Relaxed structures: Ibam SiS2(010) on Cmc21 BaZnF4(010)

3 cells of SiS2(010) on 4 of BaZnF4(010), with [100] along [001]; the film is strained by +3.3% and +1.7% in the plane and −3.7% along its normal. The learned potential PET-MAD placed the film on the substrate, for up to three pairs of terminations. DFT then relaxed up to 6 Å on each side of the interface, with the rest of the substrate held and the rest of the film rigid, and the same atoms of each slab alone.

The interface (24 Ba, 96 F, 48 S, 24 Si and 24 Zn atoms), relaxed in r2SCAN+rVV10:
216
Lattice="0 5.7647 0 -16.8513 0 0 0 0 51.84" pbc="T T F"
F -14.747 4.337 6.615
F -10.534 4.337 6.615
F -6.321 4.337 6.615
F -2.108 4.337 6.615
F -14.745 1.526 7.043
F -10.532 1.526 7.043
F -6.319 1.526 7.043
F -2.107 1.526 7.043
Ba -12.641 2.943 7.555
Ba -8.428 2.943 7.555
Ba -4.216 2.943 7.555
Ba -0.003 2.943 7.555
Zn -14.745 5.641 8.053
Zn -10.532 5.641 8.053
Zn -6.32 5.641 8.053
Zn -2.107 5.641 8.053
F -12.638 5.594 8.309
F -8.425 5.594 8.309
F -4.212 5.594 8.309
F 0.001 5.594 8.309
F -14.744 3.821 9.139
F -10.531 3.821 9.139
F -6.318 3.821 9.139
F -2.105 3.821 9.139
F -14.744 0.862 9.802
F -10.531 0.862 9.802
F -6.318 0.862 9.802
F -2.105 0.862 9.802
F -12.637 2.649 10.542
F -8.425 2.649 10.542
F -4.212 2.649 10.542
F 0.001 2.649 10.542
Zn -14.745 2.677 10.738
Zn -10.532 2.677 10.738
Zn -6.319 2.677 10.738
Zn -2.106 2.677 10.738
Ba -12.639 5.754 11.518
Ba -8.426 5.754 11.518
Ba -4.213 5.754 11.518
Ba 0 5.754 11.518
F -14.745 4.236 11.907
F -10.532 4.236 11.907
F -6.319 4.236 11.907
F -2.106 4.236 11.907
F -14.745 1.475 12.312
F -10.532 1.475 12.312
F -6.319 1.475 12.312
F -2.106 1.475 12.312
F -12.639 4.358 13.739
F -8.426 4.358 13.739
F -4.213 4.358 13.739
F 0 4.358 13.739
F -12.639 1.354 14.143
F -8.426 1.354 14.143
F -4.213 1.354 14.143
F 0 1.354 14.143
Ba -14.745 2.872 14.533
Ba -10.532 2.872 14.533
Ba -6.319 2.872 14.533
Ba -2.106 2.872 14.533
Zn -12.639 5.557 15.326
Zn -8.426 5.557 15.326
Zn -4.213 5.557 15.326
Zn 0 5.557 15.326
F -14.745 5.519 15.498
F -10.532 5.519 15.498
F -6.319 5.519 15.498
F -2.106 5.519 15.498
F -12.639 3.696 16.207
F -8.426 3.696 16.207
F -4.213 3.696 16.207
F 0 3.696 16.207
F -12.639 0.813 17.007
F -8.426 0.813 17.007
F -4.213 0.813 17.007
F 0 0.813 17.007
F -14.745 2.636 17.716
F -10.532 2.636 17.716
F -6.319 2.636 17.716
F -2.106 2.636 17.716
Zn -12.639 2.674 17.889
Zn -8.426 2.674 17.889
Zn -4.213 2.674 17.889
Zn 0 2.674 17.889
Ba -14.745 5.754 18.681
Ba -10.532 5.754 18.681
Ba -6.319 5.754 18.681
Ba -2.106 5.754 18.681
F -12.639 4.236 19.071
F -8.426 4.236 19.071
F -4.213 4.236 19.071
F 0 4.236 19.071
F -12.639 1.475 19.475
F -8.426 1.475 19.475
F -4.213 1.475 19.475
F 0 1.475 19.475
F -14.745 4.358 20.902
F -10.532 4.358 20.902
F -6.319 4.358 20.902
F -2.106 4.358 20.902
F -14.745 1.354 21.307
F -10.532 1.354 21.307
F -6.319 1.354 21.307
F -2.106 1.354 21.307
Ba -12.638 2.866 21.729
Ba -8.422 2.86 21.725
Ba -4.213 2.864 21.727
Ba -0.003 2.86 21.726
Zn -14.756 5.561 22.472
Zn -10.519 5.561 22.472
Zn -6.327 5.558 22.478
Zn -2.098 5.558 22.478
F -12.637 5.54 22.701
F -8.422 5.526 22.673
F -4.213 5.544 22.699
F -0.003 5.526 22.674
F -6.322 3.744 23.412
F -2.102 3.745 23.413
F -14.759 3.761 23.417
F -10.516 3.759 23.417
F -14.777 0.944 24.071
F -10.498 0.943 24.072
F -6.351 0.949 24.076
F -2.074 0.949 24.077
F -12.637 2.729 24.845
F -4.211 2.7 24.902
F -16.844 2.717 24.964
F -8.431 2.716 24.967
Zn -14.733 2.757 25.148
Zn -10.542 2.756 25.149
Zn -6.322 2.741 25.162
Zn -2.101 2.741 25.162
Ba -12.637 0.029 25.605
Ba -4.212 0.053 25.612
Ba -16.84 0.059 25.704
Ba -8.435 0.06 25.705
F -6.305 4.412 26.125
F -2.12 4.412 26.127
F -14.744 4.394 26.183
F -10.53 4.394 26.181
F -6.314 1.447 26.617
F -2.106 1.447 26.616
F -14.655 1.469 26.582
F -10.621 1.468 26.586
S -12.613 3.89 28.808
S -4.187 0.055 29.084
S -9.67 0.278 29.144
S -7.053 3.535 29.093
S -1.31 3.55 29.083
S -15.544 0.289 29.154
Si -14.021 4.883 30.094
Si -11.197 4.88 30.087
Si -5.6 4.643 30.196
Si -2.767 4.648 30.192
Si -16.823 4.739 30.25
Si -8.393 4.731 30.248
S -12.605 0.252 31.233
S -15.305 3.597 31.234
S -9.916 3.592 31.23
S -4.179 3.444 31.259
S -6.941 0.053 31.383
S -1.428 0.058 31.382
S -15.415 0.647 33.692
S -9.798 0.647 33.692
S -4.181 0.647 33.692
S -12.606 3.007 33.699
S -6.989 3.007 33.699
S -1.372 3.007 33.699
Si -16.819 1.825 34.795
Si -14.011 1.823 34.795
Si -11.201 1.825 34.795
Si -8.394 1.823 34.795
Si -5.584 1.825 34.795
Si -2.777 1.823 34.795
S -12.606 0.641 35.89
S -6.989 0.641 35.89
S -1.372 0.641 35.89
S -15.415 3.002 35.896
S -9.797 3.002 35.896
S -4.18 3.002 35.896
S -15.415 0.124 38.268
S -9.797 0.124 38.268
S -4.18 0.124 38.268
S -12.606 3.53 38.262
S -6.989 3.53 38.262
S -1.372 3.53 38.262
Si -16.819 4.705 39.364
Si -14.01 4.707 39.364
Si -11.202 4.705 39.364
Si -8.393 4.707 39.364
Si -5.585 4.705 39.364
Si -2.776 4.707 39.364
S -12.606 0.119 40.465
S -6.989 0.119 40.465
S -1.372 0.119 40.465
S -15.415 3.524 40.46
S -9.797 3.524 40.46
S -4.18 3.524 40.46
S -15.415 0.659 42.916
S -9.797 0.659 42.916
S -4.18 0.659 42.916
S -12.607 2.985 42.917
S -6.99 2.985 42.917
S -1.373 2.985 42.917
Si -16.82 1.823 44.036
Si -14.011 1.822 44.037
Si -11.203 1.823 44.036
Si -8.394 1.822 44.037
Si -5.586 1.823 44.036
Si -2.777 1.822 44.037
S -12.606 0.672 45.169
S -6.989 0.672 45.169
S -1.372 0.672 45.169
S -15.416 2.972 45.169
S -9.798 2.972 45.169
S -4.181 2.972 45.169

The strained slab of Ibam SiS2(010) alone (48 S and 24 Si atoms), relaxed in r2SCAN+rVV10:
72
Lattice="0 5.7647 0 -16.8513 0 0 0 0 30.24" pbc="T T F"
S -15.412 0.101 7.033
S -9.793 0.101 7.033
S -4.177 0.099 7.033
S -12.602 3.566 7.03
S -6.986 3.565 7.03
S -1.368 3.565 7.029
Si -16.816 4.715 8.164
Si -14.008 4.715 8.163
Si -11.198 4.716 8.165
Si -8.39 4.713 8.164
Si -5.582 4.714 8.165
Si -2.774 4.713 8.164
S -12.604 0.11 9.286
S -6.987 0.109 9.286
S -1.37 0.109 9.285
S -9.794 3.549 9.282
S -4.177 3.548 9.282
S -15.411 3.55 9.281
S -15.411 0.649 11.734
S -9.794 0.649 11.734
S -4.177 0.649 11.734
S -12.603 3.009 11.74
S -6.986 3.009 11.74
S -1.368 3.009 11.74
Si -16.815 1.827 12.836
Si -14.007 1.825 12.836
Si -11.198 1.827 12.836
Si -8.39 1.825 12.836
Si -5.581 1.827 12.836
Si -2.773 1.825 12.836
S -12.603 0.643 13.932
S -6.986 0.643 13.932
S -1.368 0.643 13.932
S -15.411 3.004 13.937
S -9.794 3.004 13.937
S -4.177 3.004 13.937
S -15.411 0.126 16.309
S -9.794 0.126 16.309
S -4.177 0.126 16.309
S -12.603 3.531 16.303
S -6.986 3.531 16.303
S -1.369 3.531 16.303
Si -16.816 4.707 17.405
Si -14.007 4.709 17.406
Si -11.199 4.707 17.405
Si -8.389 4.709 17.406
Si -5.582 4.707 17.405
Si -2.772 4.709 17.406
S -12.602 0.121 18.506
S -6.986 0.121 18.506
S -1.368 0.121 18.506
S -15.411 3.526 18.501
S -9.794 3.526 18.501
S -4.177 3.526 18.501
S -15.411 0.661 20.958
S -9.794 0.661 20.958
S -4.177 0.661 20.958
S -12.604 2.987 20.958
S -6.987 2.987 20.958
S -1.37 2.987 20.958
Si -16.817 1.825 22.077
Si -14.008 1.824 22.078
Si -11.199 1.825 22.077
Si -8.391 1.824 22.078
Si -5.582 1.825 22.077
Si -2.774 1.824 22.078
S -12.603 0.674 23.211
S -6.986 0.674 23.211
S -1.369 0.674 23.211
S -15.412 2.974 23.211
S -9.795 2.974 23.211
S -4.178 2.974 23.211
